Relaxed crystal structures

ZnBeSi2N4 (P21), relaxed in r2SCAN:
{"group": "P2_1", "cell": {"a": 6.014, "b": 4.841, "c": 5.122, "beta": 90.25}, "sites": [["Zn", "2a", 0.6303, 0, 0.0869], ["Be", "2a", 0.8759, -0.0047, 0.5912], ["Si", "2a", 0.1197, 0.0011, 0.0831], ["Si", "2a", 0.3688, -0.0012, 0.5735], ["N", "2a", 0.6505, 0.414, 0.0999], ["N", "2a", 0.8681, 0.3728, 0.5962], ["N", "2a", 0.099, 0.3608, 0.0929], ["N", "2a", 0.3795, 0.3593, 0.5394]]}

ZnBeSi2N4 (I-4), relaxed in r2SCANh:
{"group": "I-4", "cell": {"a": 4.234, "c": 8.236}, "sites": [["Si", "2a", 0, 0, 0], ["Zn", "2b", 0, 0, 0.5], ["Si", "2c", 0, 0.5, 0.25], ["Be", "2d", 0, 0.5, 0.75], ["N", "8g", 0.2186, 0.2312, 0.1335]]}

ZnBePN3 (Pna21), relaxed in r2SCAN:
{"group": "Pna2_1", "cell": {"a": 5.117, "b": 8.914, "c": 4.775}, "sites": [["P", "4a", 0.3332, -0.0075, 0], ["Zn", "4a", 0.8402, 0.1691, 0.0177], ["Be", "4a", 0.8346, 0.8315, 0.0229], ["N", "4a", 0.3637, 0.0169, 0.3561], ["N", "4a", 0.8236, 0.1622, 0.4362], ["N", "4a", 0.804, 0.8607, 0.3748]]}

Zn2Be3Si5N10 (I-4), relaxed in r2SCAN:
{"group": "I-4", "cell": {"a": 9.391, "c": 8.244}, "sites": [["Si", "2a", 0, 0, 0], ["Si", "8g", 0.3999, 0.7968, -0.0003], ["Be", "2b", 0, 0, 0.5], ["Zn", "8g", 0.4022, 0.8007, 0.5014], ["Be", "2c", 0, 0.5, 0.25], ["Si", "2d", 0, 0.5, 0.75], ["Si", "8g", 0.1007, 0.1977, 0.2531], ["Be", "8g", 0.0974, 0.199, 0.7474], ["N", "8g", 0.1348, 0.0478, 0.1335], ["N", "8g", 0.5337, 0.8486, 0.1327], ["N", "8g", 0.9308, 0.6486, 0.1368], ["N", "8g", 0.3467, 0.4539, 0.1218], ["N", "8g", 0.7359, 0.2464, 0.1345]]}

ZnAl2SiN4 (Pc), relaxed in r2SCAN:
{"group": "Pn", "cell": {"a": 6.149, "b": 5.366, "c": 5.015, "beta": 90.02}, "sites": [["Zn", "2a", 0.625, 0.8334, 0], ["Si", "2a", 0.8742, 0.3333, 0.0017], ["Al", "2a", 0.1234, 0.8276, -0.0009], ["Al", "2a", 0.3736, 0.3421, -0.0007], ["N", "2a", 0.6113, 0.8318, 0.4091], ["N", "2a", 0.8606, 0.3375, 0.3498], ["N", "2a", 0.1364, 0.8051, 0.3759], ["N", "2a", 0.3881, 0.3626, 0.3763]]}

ZnSi3C2N2 (P-4m2), relaxed in r2SCAN:
{"group": "P-4m2", "cell": {"a": 3.04, "c": 8.891}, "sites": [["Zn", "1a", 0, 0, 0], ["N", "2g", 0, 0.5, 0.1488], ["Si", "2f", 0.5, 0.5, 0.2543], ["C", "2g", 0, 0.5, 0.6237], ["Si", "1d", 0, 0, 0.5]]}

Zn2Be3Si5N10 (Pc), relaxed in r2SCAN:
{"group": "Pn", "cell": {"a": 5.947, "b": 25.458, "c": 4.816, "beta": 90.01}, "sites": [["Zn", "2a", 0.6258, 0.1648, 0.0017], ["Zn", "2a", 0.6251, 0.3659, 0.0001], ["Zn", "2a", 0.625, 0.5676, 0], ["Zn", "2a", 0.625, 0.7689, 0.0009], ["Be", "2a", 0.6233, 0.9679, -0.0054], ["Be", "2a", 0.8757, 0.0645, -0.0045], ["Be", "2a", 0.8741, 0.2661, 0.0019], ["Be", "2a", 0.8739, 0.4677, 0.002], ["Be", "2a", 0.8742, 0.6694, 0.0021], ["Be", "2a", 0.8696, 0.8712, 0.0022], ["Si", "2a", 0.1267, 0.1617, 0.0017], ["Si", "2a", 0.1264, 0.3631, 0.0005], ["Si", "2a", 0.1264, 0.5648, 0.0005], ["Si", "2a", 0.1266, 0.7668, 0.0005], ["Si", "2a", 0.1215, 0.9671, -0.0041], ["Si", "2a", 0.371, 0.0639, -0.0044], ["Si", "2a", 0.3757, 0.2653, 0.0004], ["Si", "2a", 0.3754, 0.4669, 0.0003], ["Si", "2a", 0.3752, 0.6686, 0.0003], ["Si", "2a", 0.3777, 0.8706, 0.0019], ["N", "2a", 0.633, 0.1658, 0.4183], ["N", "2a", 0.6326, 0.3683, 0.4176], ["N", "2a", 0.6327, 0.5699, 0.4176], ["N", "2a", 0.6326, 0.7714, 0.4179], ["N", "2a", 0.6281, 0.9686, 0.377], ["N", "2a", 0.8643, 0.0652, 0.3766], ["N", "2a", 0.8516, 0.2682, 0.367], ["N", "2a", 0.852, 0.47, 0.367], ["N", "2a", 0.8521, 0.6716, 0.3671], ["N", "2a", 0.8545, 0.8726, 0.3683], ["N", "2a", 0.1221, 0.1564, 0.3629], ["N", "2a", 0.122, 0.3574, 0.3616], ["N", "2a", 0.1221, 0.5592, 0.3616], ["N", "2a", 0.1223, 0.7607, 0.3613], ["N", "2a", 0.1168, 0.966, 0.3654], ["N", "2a", 0.3789, 0.0635, 0.3647], ["N", "2a", 0.3995, 0.2666, 0.3613], ["N", "2a", 0.3989, 0.4684, 0.3613], ["N", "2a", 0.3989, 0.6701, 0.3612], ["N", "2a", 0.3979, 0.8712, 0.3634]]}

Zn2Be3Si5N10 (Pc), relaxed in r2SCAN:
{"group": "Pn", "cell": {"a": 12.833, "b": 5.088, "c": 11.323, "beta": 99.64}, "sites": [["Be", "2a", 0.25, 0.8344, 0.875], ["Zn", "2a", 0.6484, 0.834, 0.6781], ["Zn", "2a", 0.0498, 0.8331, 0.476], ["Zn", "2a", 0.4508, 0.8318, 0.278], ["Zn", "2a", 0.8519, 0.8337, 0.075], ["Be", "2a", 0.3481, 0.3368, 0.8296], ["Be", "2a", 0.7488, 0.3405, 0.6254], ["Be", "2a", 0.15, 0.3384, 0.4288], ["Be", "2a", 0.5523, 0.3359, 0.2259], ["Be", "2a", 0.9504, 0.3406, 0.0277], ["Si", "2a", 0.0549, 0.8231, 0.9748], ["Si", "2a", 0.447, 0.8236, 0.779], ["Si", "2a", 0.8494, 0.8263, 0.574], ["Si", "2a", 0.2509, 0.8187, 0.3771], ["Si", "2a", 0.6506, 0.8272, 0.1787], ["Si", "2a", 0.1534, 0.3359, 0.9267], ["Si", "2a", 0.5493, 0.337, 0.727], ["Si", "2a", 0.9483, 0.3349, 0.5251], ["Si", "2a", 0.3512, 0.3334, 0.3248], ["Si", "2a", 0.7495, 0.3349, 0.1299], ["N", "2a", 0.3302, 0.8449, 0.0287], ["N", "2a", 0.7372, 0.8466, 0.843], ["N", "2a", 0.1345, 0.8434, 0.6401], ["N", "2a", 0.538, 0.8411, 0.4422], ["N", "2a", 0.9349, 0.8423, 0.2427], ["N", "2a", 0.4136, 0.3494, 0.9775], ["N", "2a", 0.8143, 0.3509, 0.7768], ["N", "2a", 0.2154, 0.3483, 0.5816], ["N", "2a", 0.6271, 0.3387, 0.378], ["N", "2a", 0.0103, 0.3491, 0.1793], ["N", "2a", 0.1206, 0.792, 0.1221], ["N", "2a", 0.5212, 0.7935, 0.922], ["N", "2a", 0.9214, 0.7989, 0.7196], ["N", "2a", 0.3209, 0.79, 0.5233], ["N", "2a", 0.7222, 0.824, 0.3261], ["N", "2a", 0.2317, 0.3411, 0.0678], ["N", "2a", 0.6319, 0.3451, 0.8661], ["N", "2a", 0.0313, 0.3417, 0.6659], ["N", "2a", 0.4354, 0.3417, 0.4631], ["N", "2a", 0.8242, 0.3274, 0.2756]]}
